Relaxed structures from a DFT study of MgCp2 adsorbed on hydroxylated anatase TiO2(001), with 4.7 terminal OH per nm²

They can include metastable forms and reference structures, such as a clean host or a free molecule. Learned potentials proposed many of the starting structures, and made any amorphous part.

A slab (C10H22MgO78Ti36), relaxed in r2SCAN+rVV10 with the first 63 atoms held:
147
Lattice="11.3252 0 0 0 11.3252 0 0 0 33" pbc="T T F"
H 8.209 0.358 5
H 1.219 0.565 5.51
H 5.074 3.08 5.616
O 7.602 0.597 5.709
H 11.316 2.146 5.725
O 0.296 0.587 5.818
O 3.492 0.589 5.821
H 3.692 1.567 5.768
H 7.426 2.144 5.76
O 11.254 3.138 5.788
O 4.137 3.077 5.883
O 7.269 3.125 5.881
O 0.017 5.879 6.621
O 3.733 5.895 6.627
O 7.56 5.909 6.598
O 11.28 9.149 6.622
O 3.805 9.166 6.598
O 7.571 9.197 6.658
Ti 11.31 4.165 7.205
Ti 3.755 10.856 7.22
Ti 7.536 10.867 7.233
Ti 3.772 4.221 7.28
Ti 7.527 4.213 7.252
Ti 11.322 10.812 7.269
Ti -0.001 7.499 7.414
Ti 3.772 7.538 7.405
Ti 7.549 7.511 7.417
O 9.453 11.131 7.65
O 5.666 11.151 7.643
O 1.909 3.917 7.657
O 9.411 4.004 7.693
O 5.644 4.198 7.778
O 5.663 7.532 7.775
O 9.434 7.519 7.785
O 1.884 7.566 7.78
O 1.871 10.9 7.752
O 3.765 3.738 9.233
O 7.541 3.722 9.218
O 11.323 3.737 9.187
O 7.551 11.246 9.197
O 11.315 11.25 9.237
O 3.781 11.277 9.204
O 3.774 7.502 9.328
O 7.546 7.479 9.333
O 11.324 7.494 9.337
Ti 1.874 3.714 9.639
Ti 9.431 3.734 9.633
Ti 5.655 11.305 9.639
Ti 9.438 11.298 9.65
Ti 5.659 3.75 9.663
Ti 1.887 7.501 9.727
Ti 5.658 7.518 9.728
Ti 9.437 7.51 9.728
Ti 1.89 11.271 9.658
O 1.877 1.839 10.058
O 5.665 1.846 10.059
O 9.434 1.844 10.06
O 1.883 5.615 10.093
O 5.657 5.631 10.125
O 9.435 5.617 10.103
O 1.894 9.389 10.119
O 5.66 9.404 10.093
O 9.427 9.398 10.096
O 1.893 11.286 11.645
O 5.627 11.294 11.62
O 9.463 11.29 11.629
O 1.877 3.72 11.674
O 5.697 3.727 11.702
O 9.396 3.726 11.69
O 1.88 7.508 11.678
O 5.651 7.525 11.693
O 9.437 7.513 11.687
Ti 1.886 9.406 12.036
Ti 5.655 9.416 12.03
Ti 9.435 9.412 12.028
Ti 1.893 1.844 12.097
Ti 5.66 1.831 12.101
Ti 9.435 1.848 12.09
Ti 1.873 5.599 12.095
Ti 5.659 5.609 12.122
Ti 9.425 5.609 12.13
O -0.001 9.395 12.427
O 3.769 9.417 12.431
O 7.546 9.444 12.411
O -0.001 1.81 12.514
O 3.772 1.838 12.539
O 7.557 1.768 12.494
O 3.767 5.642 12.516
O 11.317 5.618 12.537
O 7.534 5.675 12.565
H 7.524 3.733 13.445
O 1.874 1.596 14.046
O 5.663 1.607 14.049
O 1.889 5.929 14.024
O 1.883 9.404 13.993
O 5.657 9.435 13.98
O 9.438 9.399 13.978
O 9.462 1.681 14.075
O 5.607 5.766 14.105
O 9.449 5.806 14.078
Ti 3.772 9.425 14.346
Ti 7.547 9.427 14.316
Ti 11.321 9.383 14.339
O 7.533 3.686 14.412
Ti 3.776 1.416 14.525
Ti 11.313 1.387 14.478
Ti 7.542 1.627 14.534
Ti 3.769 6.097 14.477
Ti 11.323 6.066 14.516
Ti 7.545 5.892 14.599
O 7.526 7.66 14.936
O 7.573 11.135 14.978
O 3.789 7.768 15.117
O 11.31 7.762 15.148
O 11.32 11.049 15.112
O 3.765 11.048 15.157
O 0.105 2.454 16.003
O 3.75 2.454 15.959
H 3.717 3.451 15.998
H 0.088 4.032 15.995
O 0.14 5.029 15.957
O 3.513 5.02 15.976
H 8.928 4.404 16.24
H 6.151 4.391 16.265
H 2.599 5.09 16.296
O 7.545 1.996 16.456
H 0.887 2.252 16.535
C 6.81 5.117 16.728
C 8.269 5.124 16.712
H 7.545 1.111 16.846
C 6.408 6.22 17.518
C 8.679 6.232 17.493
H 9.71 6.521 17.638
H 5.379 6.502 17.689
Mg 7.561 3.265 17.953
C 7.546 6.88 17.989
H 7.548 7.771 18.599
H 7.436 0.529 19.386
C 7.517 1.584 19.609
H 9.721 1.918 19.648
C 8.722 2.315 19.747
H 5.385 2.211 19.809
C 6.434 2.47 19.832
C 8.384 3.656 20.068
C 6.971 3.751 20.122
H 9.08 4.461 20.251
H 6.405 4.642 20.351

A slab (C10H22MgO78Ti36), relaxed in r2SCAN+rVV10 with the first 63 atoms held:
147
Lattice="11.3252 0 0 0 11.3252 0 0 0 33" pbc="T T F"
H 8.209 0.358 5
H 1.219 0.565 5.51
H 5.074 3.08 5.616
O 7.602 0.597 5.709
H 11.316 2.146 5.725
O 0.296 0.587 5.818
O 3.492 0.589 5.821
H 3.692 1.567 5.768
H 7.426 2.144 5.76
O 11.254 3.138 5.788
O 4.137 3.077 5.883
O 7.269 3.125 5.881
O 0.017 5.879 6.621
O 3.733 5.895 6.627
O 7.56 5.909 6.598
O 11.28 9.149 6.622
O 3.805 9.166 6.598
O 7.571 9.197 6.658
Ti 11.31 4.165 7.205
Ti 3.755 10.856 7.22
Ti 7.536 10.867 7.233
Ti 3.772 4.221 7.28
Ti 7.527 4.213 7.252
Ti 11.322 10.812 7.269
Ti -0.001 7.499 7.414
Ti 3.772 7.538 7.405
Ti 7.549 7.511 7.417
O 9.453 11.131 7.65
O 5.666 11.151 7.643
O 1.909 3.917 7.657
O 9.411 4.004 7.693
O 5.644 4.198 7.778
O 5.663 7.532 7.775
O 9.434 7.519 7.785
O 1.884 7.566 7.78
O 1.871 10.9 7.752
O 3.765 3.738 9.233
O 7.541 3.722 9.218
O 11.323 3.737 9.187
O 7.551 11.246 9.197
O 11.315 11.25 9.237
O 3.781 11.277 9.204
O 3.774 7.502 9.328
O 7.546 7.479 9.333
O 11.324 7.494 9.337
Ti 1.874 3.714 9.639
Ti 9.431 3.734 9.633
Ti 5.655 11.305 9.639
Ti 9.438 11.298 9.65
Ti 5.659 3.75 9.663
Ti 1.887 7.501 9.727
Ti 5.658 7.518 9.728
Ti 9.437 7.51 9.728
Ti 1.89 11.271 9.658
O 1.877 1.839 10.058
O 5.665 1.846 10.059
O 9.434 1.844 10.06
O 1.883 5.615 10.093
O 5.657 5.631 10.125
O 9.435 5.617 10.103
O 1.894 9.389 10.119
O 5.66 9.404 10.093
O 9.427 9.398 10.096
O 5.654 11.29 11.608
O 9.445 11.296 11.64
O 1.87 3.718 11.672
O 5.67 3.72 11.694
O 9.428 3.726 11.677
O 1.901 7.505 11.685
O 5.647 7.522 11.697
O 9.427 7.512 11.68
O 1.869 11.29 11.652
Ti 1.884 9.407 12.036
Ti 5.66 9.412 12.026
Ti 9.428 9.417 12.025
Ti 5.656 1.834 12.085
Ti 1.874 1.853 12.107
Ti 9.434 1.873 12.094
Ti 1.887 5.599 12.115
Ti 5.665 5.591 12.124
Ti 9.428 5.608 12.122
O 3.77 9.437 12.429
O 7.544 9.407 12.421
O 11.321 9.365 12.42
O 3.763 1.842 12.529
O 7.555 1.806 12.516
O 11.307 1.823 12.549
O 0 5.596 12.549
O 3.776 5.597 12.546
O 7.54 5.615 12.559
O 5.667 1.48 13.992
O 1.899 5.925 14.046
O 9.435 5.926 14.04
O 1.881 9.431 13.995
O 9.432 9.422 13.973
O 5.659 9.481 13.979
O 1.876 1.657 14.071
O 9.416 1.744 14.105
O 5.647 5.833 14.088
Ti 7.545 9.417 14.345
Ti 11.316 9.383 14.33
Ti 3.775 9.455 14.338
Ti 3.779 1.438 14.502
Ti 7.547 1.408 14.487
Ti 11.31 1.431 14.531
Ti 3.783 6.099 14.509
Ti 7.554 6.084 14.548
Ti 11.319 6.057 14.517
O 3.798 7.783 15.091
O 7.519 7.801 15.142
O 11.317 7.779 15.14
O 7.595 11.069 15.137
O 11.295 11.081 15.08
O 3.743 11.072 15.16
O 3.975 2.529 15.884
O 7.201 2.527 15.91
O 0.019 4.989 15.903
H 3.828 3.508 16.022
H 7.565 4.083 16.043
O 3.695 5.081 16.04
O 7.619 5.074 15.978
O 0.035 2.407 16.089
H 0.022 4.01 16.081
H 6.265 2.541 16.172
H 1.838 7.422 16.666
H 1.935 0.056 16.784
H 3.233 5.468 16.802
H 0.344 1.959 16.893
C 2.035 7.391 17.727
H 10.769 10.817 17.66
C 1.612 0.017 17.814
H 4.2 7.929 17.863
C 0.304 11.029 18.279
C 3.274 7.682 18.363
H 0.046 6.839 18.561
C 1.076 7.114 18.735
C 2.442 0.222 18.946
H 3.488 0.488 18.919
Mg 1.742 9.327 18.97
C 0.333 11.039 19.697
C 3.075 7.586 19.763
C 1.719 7.235 19.992
C 1.652 0.033 20.108
H 10.816 10.854 20.348
H 3.83 7.732 20.522
H 1.262 7.064 20.956
H 1.988 0.136 21.129

A slab (H12O78Ti36), relaxed in r2SCAN+rVV10 with the first 63 atoms held:
126
Lattice="11.3252 0 0 0 11.3252 0 0 0 29" pbc="T T F"
H 8.209 0.358 5
H 1.219 0.565 5.51
H 5.074 3.08 5.616
O 7.602 0.597 5.709
H 11.316 2.146 5.725
O 0.296 0.587 5.818
O 3.492 0.589 5.821
H 3.692 1.567 5.768
H 7.426 2.144 5.76
O 11.254 3.138 5.788
O 4.137 3.077 5.883
O 7.269 3.125 5.881
O 0.017 5.879 6.621
O 3.733 5.895 6.627
O 7.56 5.909 6.598
O 11.28 9.149 6.622
O 3.805 9.166 6.598
O 7.571 9.197 6.658
Ti 11.31 4.165 7.205
Ti 3.755 10.856 7.22
Ti 7.536 10.867 7.233
Ti 3.772 4.221 7.28
Ti 7.527 4.213 7.252
Ti 11.322 10.812 7.269
Ti -0.001 7.499 7.414
Ti 3.772 7.538 7.405
Ti 7.549 7.511 7.417
O 9.453 11.131 7.65
O 5.666 11.151 7.643
O 1.909 3.917 7.657
O 9.411 4.004 7.693
O 5.644 4.198 7.778
O 5.663 7.532 7.775
O 9.434 7.519 7.785
O 1.884 7.566 7.78
O 1.871 10.9 7.752
O 3.765 3.738 9.233
O 7.541 3.722 9.218
O 11.323 3.737 9.187
O 7.551 11.246 9.197
O 11.315 11.25 9.237
O 3.781 11.277 9.204
O 3.774 7.502 9.328
O 7.546 7.479 9.333
O 11.324 7.494 9.337
Ti 1.874 3.714 9.639
Ti 9.431 3.734 9.633
Ti 5.655 11.305 9.639
Ti 9.438 11.298 9.65
Ti 5.659 3.75 9.663
Ti 1.887 7.501 9.727
Ti 5.658 7.518 9.728
Ti 9.437 7.51 9.728
Ti 1.89 11.271 9.658
O 1.877 1.839 10.058
O 5.665 1.846 10.059
O 9.434 1.844 10.06
O 1.883 5.615 10.093
O 5.657 5.631 10.125
O 9.435 5.617 10.103
O 1.894 9.389 10.119
O 5.66 9.404 10.093
O 9.427 9.398 10.096
O 1.889 11.281 11.626
O 5.698 11.296 11.641
O 9.395 11.292 11.648
O 1.877 3.713 11.674
O 5.682 3.739 11.701
O 9.416 3.736 11.691
O 1.885 7.505 11.691
O 5.582 7.524 11.678
O 9.506 7.512 11.672
Ti 1.882 9.402 12.041
Ti 5.66 9.42 12.036
Ti 9.432 9.415 12.036
Ti 1.889 1.82 12.101
Ti 5.695 1.839 12.137
Ti 9.403 1.851 12.125
Ti 1.878 5.578 12.093
Ti 5.576 5.612 12.084
Ti 9.519 5.611 12.086
O 7.545 9.31 12.423
O 11.322 9.443 12.432
O 3.77 9.469 12.436
O 3.784 1.846 12.546
O 11.308 1.82 12.531
O 7.555 1.877 12.538
O 0.019 5.616 12.529
O 3.748 5.629 12.513
O 7.538 5.748 12.465
H 7.552 3.669 13.608
O 1.877 1.418 13.989
O 9.459 5.823 14.034
O 5.656 9.333 13.985
O 9.433 9.316 13.98
O 1.883 9.395 13.993
O 5.669 1.611 14.093
O 9.446 1.658 14.119
O 1.895 5.801 14.064
O 5.609 5.79 14.06
Ti 7.552 5.805 14.305
Ti 7.546 9.24 14.34
Ti 3.771 9.408 14.348
Ti 11.319 9.373 14.352
Ti 3.774 1.385 14.507
Ti 11.31 1.361 14.481
Ti 3.761 6.062 14.518
O 7.546 3.891 14.558
Ti 0.009 6.039 14.554
Ti 7.544 1.448 14.707
O 7.532 7.544 15.023
O 7.56 11.001 14.983
O 0.025 7.738 15.147
O 3.734 7.726 15.115
O 11.275 11.012 15.138
O 3.806 11.013 15.162
O 0.342 2.486 15.898
O 3.547 2.467 15.892
H 3.701 3.445 16.002
H 0.016 4.047 16.044
O 11.32 5.042 16.004
O 3.74 5.034 16.057
H 1.281 2.463 16.156
O 7.524 1.949 16.44
H 3.126 5.31 16.748
H 7.507 1.255 17.108
